Relaxed structures: P63/mmc Sr(10-11) on P-62m TaN(10-10)

4 cells of Sr(10-11) on 9 of TaN(10-10), with [1-210] along [0001]; the film is strained by +1.9% and −2.8% in the plane and +0.4% along its normal. The learned potential PET-MAD placed the film on the substrate, for up to three pairs of terminations. DFT then relaxed up to 6 Å on each side of the interface, with the rest of the substrate held and the rest of the film rigid, and the same atoms of each slab alone.

The interface (N81Sr32Ta81), relaxed in r2SCAN+rVV10:
194
Lattice="8.7149 0 0 0 15.5782 0 0 0 38.4" pbc="T T F"
N 0.005 4.114 6.88
N 2.91 4.114 6.88
N 5.815 4.114 6.88
N 0.005 9.307 6.88
N 2.91 9.307 6.88
N 5.815 9.307 6.88
N 0.005 14.5 6.88
N 2.91 14.5 6.88
N 5.815 14.5 6.88
Ta 1.457 2.806 7.261
Ta 4.362 2.806 7.261
Ta 7.267 2.806 7.261
Ta 1.457 7.998 7.261
Ta 4.362 7.998 7.261
Ta 7.267 7.998 7.261
Ta 1.457 13.191 7.261
Ta 4.362 13.191 7.261
Ta 7.267 13.191 7.261
Ta 0.001 0.018 8.536
Ta 2.906 0.018 8.536
Ta 5.811 0.018 8.536
Ta 0.001 5.21 8.536
Ta 2.906 5.21 8.536
Ta 5.811 5.21 8.536
Ta 0.001 10.403 8.536
Ta 2.906 10.403 8.536
Ta 5.811 10.403 8.536
N 0.004 2.041 8.625
N 2.909 2.041 8.625
N 5.814 2.041 8.625
N 0.004 7.234 8.625
N 2.909 7.234 8.625
N 5.814 7.234 8.625
N 0.004 12.427 8.625
N 2.909 12.427 8.625
N 5.814 12.427 8.625
Ta 1.454 2.601 10.128
Ta 4.359 2.601 10.128
Ta 7.264 2.601 10.128
Ta 1.454 7.793 10.128
Ta 4.359 7.793 10.128
Ta 7.264 7.793 10.128
Ta 1.454 12.986 10.128
Ta 4.359 12.986 10.128
Ta 7.264 12.986 10.128
N 0.001 4.197 10.331
N 2.906 4.197 10.331
N 5.811 4.197 10.331
N 0.001 9.389 10.331
N 2.906 9.389 10.331
N 5.811 9.389 10.331
N 0.001 14.582 10.331
N 2.906 14.582 10.331
N 5.811 14.582 10.331
N 0.001 1.585 11.357
N 2.906 1.585 11.357
N 5.811 1.585 11.357
N 0.001 6.778 11.357
N 2.906 6.778 11.357
N 5.811 6.778 11.357
N 0.001 11.97 11.357
N 2.906 11.97 11.357
N 5.811 11.97 11.357
Ta 1.453 0.003 11.598
Ta 4.358 0.003 11.598
Ta 7.263 0.003 11.598
Ta 1.453 5.196 11.598
Ta 4.358 5.196 11.598
Ta 7.263 5.196 11.598
Ta 1.453 10.388 11.598
Ta 4.358 10.388 11.598
Ta 7.263 10.388 11.598
Ta 0 2.596 13.111
Ta 2.905 2.596 13.111
Ta 5.81 2.596 13.111
N 0 4.636 13.111
N 2.905 4.636 13.111
N 5.81 4.636 13.111
Ta 0 7.789 13.111
Ta 2.905 7.789 13.111
Ta 5.81 7.789 13.111
N 0 9.829 13.111
N 2.905 9.829 13.111
N 5.81 9.829 13.111
Ta 0 12.982 13.111
Ta 2.905 12.982 13.111
Ta 5.81 12.982 13.111
N 0 15.021 13.111
N 2.905 15.021 13.111
N 5.81 15.021 13.111
Ta 1.452 0.006 14.621
Ta 4.356 0.005 14.617
Ta 7.263 0.004 14.616
Ta 1.455 5.183 14.627
Ta 4.356 5.184 14.626
Ta 7.263 5.184 14.623
Ta 1.453 10.373 14.616
Ta 4.356 10.373 14.614
Ta 7.262 10.374 14.613
N 2.904 11.946 14.842
N 5.809 11.946 14.841
N 8.714 11.948 14.842
N 0.005 1.579 14.862
N 2.904 1.582 14.869
N 5.806 1.577 14.86
N 0.001 6.753 14.852
N 2.905 6.755 14.851
N 5.81 6.753 14.851
N 0.007 4.198 15.9
N 2.905 4.21 15.925
N 5.807 4.196 15.893
N 0 9.369 15.86
N 2.904 9.38 15.88
N 5.809 9.369 15.858
N 2.901 14.582 15.864
N 5.81 14.578 15.856
N 8.713 14.589 15.88
Ta 1.457 2.599 16.108
Ta 4.354 2.599 16.106
Ta 7.263 2.595 16.081
Ta 1.45 7.771 16.072
Ta 4.36 7.773 16.071
Ta 7.263 7.769 16.084
Ta 1.449 12.974 16.053
Ta 4.357 12.97 16.058
Ta 7.26 12.976 16.055
N 5.79 2.015 17.55
N 2.906 7.193 17.525
N 5.818 7.192 17.544
N 8.707 7.186 17.547
N 2.904 12.393 17.5
N 5.811 12.396 17.507
N 8.7 12.398 17.503
N 0.022 2.009 17.556
N 2.906 2.039 17.595
Ta 5.822 5.162 17.727
Ta 8.71 5.158 17.741
Ta 2.902 10.375 17.707
Ta 5.823 10.37 17.661
Ta 8.695 10.367 17.664
Ta 2.904 15.573 17.677
Ta 5.808 15.561 17.664
Ta 8.705 15.555 17.718
Ta 2.912 5.176 17.785
Ta 7.262 2.613 18.939
Ta 1.468 7.891 18.936
Ta 4.342 7.892 18.938
Ta 1.428 13.013 18.904
Ta 4.348 13.051 18.939
Ta 4.357 2.649 19.048
Ta 1.472 2.66 19.049
Ta 7.259 7.829 19.029
Ta 7.262 12.976 18.952
N 5.84 9.215 19.321
N 8.683 9.208 19.324
N 2.894 14.364 19.302
N 5.816 14.351 19.303
N 2.904 9.271 19.438
N 8.689 14.362 19.439
N 5.859 4.003 19.459
N 8.681 3.995 19.485
N 2.928 4.037 19.622
Sr 1.194 5.569 20.961
Sr 4.728 5.593 20.96
Sr 1.718 15.423 21.025
Sr 1.014 10.488 21.06
Sr 4.802 10.498 21.065
Sr 6.815 15.519 21.06
Sr 7.358 3.497 21.854
Sr 3.092 2.756 22.26
Sr 7.293 7.927 23.891
Sr 2.933 8.071 24.294
Sr 4.99 0.307 24.668
Sr 0.527 0.443 24.691
Sr 7.218 12.21 24.676
Sr 2.821 12.318 24.779
Sr 0.781 4.566 25.174
Sr 5.119 4.551 25.195
Sr 2.87 2.002 27.699
Sr 7.228 2.002 27.699
Sr 0.692 9.791 27.699
Sr 5.049 9.791 27.699
Sr 2.887 6.185 28.258
Sr 7.245 6.185 28.258
Sr 0.709 13.974 28.258
Sr 5.066 13.974 28.258
Sr 0.703 3.708 30.94
Sr 5.061 3.708 30.94
Sr 2.882 11.497 30.94
Sr 7.239 11.497 30.94
Sr 2.893 0.085 31.465
Sr 7.25 0.085 31.465
Sr 0.714 7.874 31.465
Sr 5.072 7.874 31.465

The strained slab of P63/mmc Sr(10-11) alone (Sr32), relaxed in r2SCAN+rVV10:
32
Lattice="8.7149 0 0 0 15.5782 0 0 0 24" pbc="T T F"
Sr 0.701 6.489 6.862
Sr 5.057 6.488 6.864
Sr 2.876 14.277 6.866
Sr 7.234 14.279 6.868
Sr 2.871 2.866 7.391
Sr 7.228 2.865 7.392
Sr 0.69 10.654 7.391
Sr 5.048 10.654 7.39
Sr 0.694 0.388 10.07
Sr 5.052 0.39 10.069
Sr 2.869 8.178 10.07
Sr 7.227 8.178 10.07
Sr 0.685 4.57 10.63
Sr 5.043 4.571 10.631
Sr 2.87 12.36 10.63
Sr 7.226 12.36 10.63
Sr 2.868 2.05 13.371
Sr 7.225 2.05 13.371
Sr 0.689 9.839 13.371
Sr 5.046 9.839 13.371
Sr 2.885 6.233 13.931
Sr 7.242 6.233 13.931
Sr 0.706 14.022 13.931
Sr 5.063 14.022 13.931
Sr 0.7 3.757 16.613
Sr 5.058 3.757 16.613
Sr 2.879 11.546 16.613
Sr 7.236 11.546 16.613
Sr 2.89 0.134 17.138
Sr 7.247 0.134 17.138
Sr 0.711 7.923 17.138
Sr 5.069 7.923 17.138

The interface (N81Sr32Ta81), relaxed in r2SCAN+rVV10:
194
Lattice="8.7149 0 0 0 15.5782 0 0 0 38.4" pbc="T T F"
Ta 1.453 0.236 6.978
Ta 4.358 0.236 6.978
Ta 7.263 0.236 6.978
N 0.005 1.69 6.953
N 2.91 1.69 6.953
N 5.815 1.69 6.953
Ta 1.453 5.429 6.978
Ta 4.358 5.429 6.978
Ta 7.263 5.429 6.978
N 0.005 6.883 6.953
N 2.91 6.883 6.953
N 5.815 6.883 6.953
Ta 1.453 10.622 6.978
Ta 4.358 10.622 6.978
Ta 7.263 10.622 6.978
N 0.005 12.076 6.953
N 2.91 12.076 6.953
N 5.815 12.076 6.953
N 0.002 4.234 7.904
N 2.907 4.234 7.904
N 5.812 4.234 7.904
N 0.002 9.427 7.904
N 2.907 9.427 7.904
N 5.812 9.427 7.904
N 0.002 14.62 7.904
N 2.907 14.62 7.904
N 5.812 14.62 7.904
Ta 1.455 2.652 8.242
Ta 4.36 2.652 8.242
Ta 7.265 2.652 8.242
Ta 1.455 7.845 8.242
Ta 4.36 7.845 8.242
Ta 7.265 7.845 8.242
Ta 1.455 13.037 8.242
Ta 4.36 13.037 8.242
Ta 7.265 13.037 8.242
N 0.002 2.042 9.737
N 2.907 2.042 9.737
N 5.812 2.042 9.737
N 0.002 7.235 9.737
N 2.907 7.235 9.737
N 5.812 7.235 9.737
N 0.002 12.428 9.737
N 2.907 12.428 9.737
N 5.812 12.428 9.737
Ta 0.001 0 9.771
Ta 2.906 0 9.771
Ta 5.811 0 9.771
Ta 0.001 5.192 9.771
Ta 2.906 5.192 9.771
Ta 5.811 5.192 9.771
Ta 0.001 10.385 9.771
Ta 2.906 10.385 9.771
Ta 5.811 10.385 9.771
Ta 1.453 2.595 11.249
Ta 4.358 2.595 11.249
Ta 7.263 2.595 11.249
Ta 1.453 7.788 11.249
Ta 4.358 7.788 11.249
Ta 7.263 7.788 11.249
Ta 1.453 12.98 11.249
Ta 4.358 12.98 11.249
Ta 7.263 12.98 11.249
N 0 4.173 11.527
N 2.905 4.173 11.527
N 5.81 4.173 11.527
N 0 9.366 11.527
N 2.905 9.366 11.527
N 5.81 9.366 11.527
N 0 14.559 11.527
N 2.905 14.559 11.527
N 5.81 14.559 11.527
N 0 1.577 12.492
N 2.905 1.577 12.492
N 5.81 1.577 12.492
N 0 6.769 12.492
N 2.905 6.769 12.492
N 5.81 6.769 12.492
N 0 11.962 12.492
N 2.905 11.962 12.492
N 5.81 11.962 12.492
Ta 1.452 0 12.759
Ta 4.357 0 12.759
Ta 7.262 0 12.759
Ta 1.452 5.193 12.759
Ta 4.357 5.193 12.759
Ta 7.262 5.193 12.759
Ta 1.452 10.386 12.759
Ta 4.357 10.386 12.759
Ta 7.262 10.386 12.759
N 2.909 9.822 14.244
N 8.712 9.822 14.243
Ta 2.908 12.987 14.246
Ta 8.713 12.987 14.246
N 2.909 15.025 14.243
N 5.81 15.025 14.249
N 8.713 15.025 14.242
Ta 0 2.605 14.251
Ta 2.906 2.604 14.251
Ta 5.81 2.603 14.258
N 2.907 4.64 14.259
N 5.81 4.64 14.263
N 8.714 4.64 14.259
Ta 2.906 7.784 14.258
Ta 5.811 7.784 14.264
Ta 8.713 7.784 14.259
N 5.81 9.824 14.25
Ta 5.81 12.986 14.253
Ta 1.454 0.015 15.733
Ta 4.36 0.015 15.748
Ta 7.261 0.016 15.746
Ta 1.453 10.388 15.736
Ta 1.453 5.19 15.774
Ta 4.359 5.193 15.78
Ta 7.262 5.193 15.78
Ta 4.36 10.392 15.752
Ta 7.26 10.39 15.751
N 2.91 1.585 15.991
N 5.81 1.586 16.01
N 8.713 1.584 15.989
N 2.907 6.769 16.011
N 5.812 6.771 16.026
N 8.712 6.768 16.011
N 2.911 11.963 15.984
N 5.809 11.969 16.007
N 8.71 11.963 15.984
N 0.001 4.176 17.022
N 2.906 4.18 17.023
N 5.812 4.192 17.039
N 0.002 9.381 16.967
N 2.902 9.385 16.974
N 5.812 9.401 17.004
N 0 14.579 16.959
N 2.909 14.577 16.966
N 5.808 14.59 16.998
Ta 1.455 12.991 17.24
Ta 1.455 2.56 17.287
Ta 4.364 2.575 17.293
Ta 7.259 2.571 17.293
Ta 1.453 7.781 17.288
Ta 4.364 7.792 17.29
Ta 7.255 7.79 17.301
Ta 4.363 12.986 17.268
Ta 7.256 12.994 17.263
N 0.013 1.933 18.645
Ta 0.017 10.534 18.63
N 0.015 12.468 18.647
Ta 0.03 0.002 18.708
Ta 2.877 0.011 18.713
N 2.897 1.939 18.651
Ta 2.912 5.297 18.734
Ta 8.712 5.285 18.737
N 0.004 7.213 18.678
N 2.905 7.234 18.691
Ta 2.876 10.495 18.662
Ta 5.82 10.504 18.719
N 2.891 12.43 18.651
Ta 5.813 0.011 18.759
N 5.814 1.965 18.765
Ta 5.812 5.293 18.764
N 5.806 7.264 18.774
N 5.81 12.465 18.767
Sr 7.679 2.548 20.718
Sr 3.997 2.565 20.709
Sr 4.086 8.151 20.67
Sr 8.06 8.283 20.758
Sr 3.934 13 20.778
Sr 7.694 13.006 20.786
Sr 1.51 5.202 22.195
Sr 5.897 5.351 22.473
Sr 1.493 0.107 23.125
Sr 5.847 15.563 23.818
Sr 1.46 11.505 24.5
Sr 5.829 11.345 24.591
Sr 3.582 7.806 24.664
Sr 8.023 7.791 24.706
Sr 8.058 3.345 25.114
Sr 3.667 3.359 25.107
Sr 1.48 6.015 27.599
Sr 5.837 6.015 27.599
Sr 3.659 13.805 27.599
Sr 8.016 13.805 27.599
Sr 1.497 1.832 28.158
Sr 5.854 1.832 28.158
Sr 3.675 9.621 28.158
Sr 8.033 9.621 28.158
Sr 3.67 4.309 30.84
Sr 8.027 4.309 30.84
Sr 1.491 12.098 30.84
Sr 5.848 12.098 30.84
Sr 3.681 0.143 31.365
Sr 8.038 0.143 31.365
Sr 1.502 7.932 31.365
Sr 5.86 7.932 31.365

The interface (N81Sr32Ta81), relaxed in r2SCAN+rVV10:
194
Lattice="8.7149 0 0 0 15.5782 0 0 0 38.4" pbc="T T F"
Ta 0.007 2.646 6.922
Ta 2.912 2.646 6.922
Ta 5.817 2.646 6.922
Ta 0.007 7.839 6.922
Ta 2.912 7.839 6.922
Ta 5.817 7.839 6.922
Ta 0.007 13.032 6.922
Ta 2.912 13.032 6.922
Ta 5.817 13.032 6.922
N 0.003 4.528 7.06
N 2.908 4.528 7.06
N 5.813 4.528 7.06
N 0.003 9.721 7.06
N 2.908 9.721 7.06
N 5.813 9.721 7.06
N 0.003 14.913 7.06
N 2.908 14.913 7.06
N 5.813 14.913 7.06
Ta 1.456 5.159 8.416
Ta 4.361 5.159 8.416
Ta 7.266 5.159 8.416
Ta 1.456 10.351 8.416
Ta 4.361 10.351 8.416
Ta 7.266 10.351 8.416
Ta 1.456 15.544 8.416
Ta 4.361 15.544 8.416
Ta 7.266 15.544 8.416
N 0.003 1.628 8.642
N 2.908 1.628 8.642
N 5.813 1.628 8.642
N 0.003 6.821 8.642
N 2.908 6.821 8.642
N 5.813 6.821 8.642
N 0.003 12.014 8.642
N 2.908 12.014 8.642
N 5.813 12.014 8.642
N 0.003 4.198 9.727
N 2.908 4.198 9.727
N 5.813 4.198 9.727
N 0.003 9.39 9.727
N 2.908 9.39 9.727
N 5.813 9.39 9.727
N 0.003 14.583 9.727
N 2.908 14.583 9.727
N 5.813 14.583 9.727
Ta 1.455 2.612 9.951
Ta 4.36 2.612 9.951
Ta 7.265 2.612 9.951
Ta 1.455 7.804 9.951
Ta 4.36 7.804 9.951
Ta 7.265 7.804 9.951
Ta 1.455 12.997 9.951
Ta 4.36 12.997 9.951
Ta 7.265 12.997 9.951
N 0.002 2.032 11.446
N 2.907 2.032 11.446
N 5.812 2.032 11.446
N 0.002 7.225 11.446
N 2.907 7.225 11.446
N 5.812 7.225 11.446
N 0.002 12.417 11.446
N 2.907 12.417 11.446
N 5.812 12.417 11.446
Ta 0.002 0.012 11.467
Ta 2.907 0.012 11.467
Ta 5.812 0.012 11.467
Ta 0.002 5.205 11.467
Ta 2.907 5.205 11.467
Ta 5.812 5.205 11.467
Ta 0.002 10.397 11.467
Ta 2.907 10.397 11.467
Ta 5.812 10.397 11.467
Ta 1.452 2.596 12.957
Ta 4.357 2.596 12.957
Ta 7.262 2.596 12.957
Ta 1.452 7.789 12.957
Ta 4.357 7.789 12.957
Ta 7.262 7.789 12.957
Ta 1.452 12.982 12.957
Ta 4.357 12.982 12.957
Ta 7.262 12.982 12.957
N 0 4.173 13.225
N 2.905 4.173 13.225
N 5.81 4.173 13.225
N 0 9.366 13.225
N 2.905 9.366 13.225
N 5.81 9.366 13.225
N 0 14.559 13.225
N 2.905 14.559 13.225
N 5.81 14.559 13.225
N 2.907 1.571 14.181
N 5.809 1.574 14.188
N 8.714 1.57 14.177
N 2.906 6.77 14.183
N 5.81 6.773 14.19
N 8.714 6.768 14.179
N -0.001 11.964 14.188
N 2.906 11.967 14.194
N 5.809 11.969 14.2
Ta 1.454 5.192 14.455
Ta 4.359 5.193 14.46
Ta 7.26 5.192 14.458
Ta 1.453 10.388 14.459
Ta 4.359 10.39 14.465
Ta 7.26 10.388 14.461
Ta 1.454 15.572 14.462
Ta 4.358 15.573 14.467
Ta 7.26 15.573 14.463
Ta 2.91 2.598 15.935
Ta 5.806 2.599 15.947
Ta 8.71 2.603 15.926
N 2.914 4.638 15.947
N 8.71 4.641 15.945
Ta 2.913 7.8 15.941
Ta 8.711 7.801 15.933
N 5.807 4.641 15.954
Ta 5.806 7.797 15.955
N 2.913 9.839 15.957
N 5.807 9.839 15.961
N 8.71 9.837 15.953
Ta 2.909 12.98 15.97
Ta 5.808 12.977 15.981
Ta 8.713 12.981 15.957
N 2.911 15.015 15.959
N 5.808 15.017 15.962
N 8.71 15.015 15.955
Ta 1.452 0.027 17.437
Ta 1.455 5.245 17.422
Ta 7.262 5.238 17.448
Ta 1.453 10.43 17.436
Ta 4.36 0.037 17.476
Ta 7.262 0.035 17.453
Ta 4.357 5.229 17.458
Ta 4.355 10.414 17.474
Ta 7.265 10.419 17.456
N 2.914 1.589 17.711
N 5.806 1.599 17.738
N 8.705 1.592 17.688
N 2.926 6.79 17.712
N 5.801 6.79 17.739
N 8.703 6.79 17.695
N 8.712 11.982 17.729
N 2.913 11.984 17.759
N 5.806 11.975 17.786
Ta 1.441 2.711 18.717
N 2.889 4.236 18.728
N 5.812 4.23 18.712
N 0.025 4.251 18.74
N 0.015 9.408 18.744
N 2.889 9.394 18.721
N 5.812 9.384 18.69
N 2.896 14.612 18.749
N 5.821 14.622 18.731
Ta 4.342 2.707 18.817
Ta 7.279 2.727 18.765
Ta 1.442 7.862 18.755
Ta 4.349 7.878 18.847
Ta 7.282 7.871 18.813
N 0.009 14.609 18.761
Ta 1.434 13.055 18.854
Ta 4.352 13.095 18.867
Ta 7.287 13.077 18.853
Sr 2.033 0.389 20.778
Sr 6.172 0.452 20.792
Sr 1.636 5.226 20.867
Sr 6.003 5.415 20.919
Sr 1.697 10.27 20.86
Sr 6.168 10.397 20.907
Sr 8.346 13.116 22.314
Sr 3.919 12.993 22.405
Sr 3.87 7.84 23.711
Sr 8.264 7.779 23.802
Sr 8.246 3.555 24.549
Sr 3.896 3.595 24.551
Sr 1.722 15.536 24.706
Sr 6.066 15.514 24.71
Sr 1.712 11.156 25.158
Sr 6.115 11.157 25.165
Sr 1.718 5.979 27.627
Sr 6.076 5.979 27.627
Sr 3.897 13.768 27.627
Sr 8.255 13.768 27.627
Sr 1.735 1.796 28.186
Sr 6.093 1.796 28.186
Sr 3.914 9.585 28.186
Sr 8.271 9.585 28.186
Sr 3.908 4.272 30.868
Sr 8.266 4.272 30.868
Sr 1.729 12.061 30.868
Sr 6.087 12.061 30.868
Sr 3.92 0.107 31.393
Sr 8.277 0.107 31.393
Sr 1.741 7.896 31.393
Sr 6.098 7.896 31.393
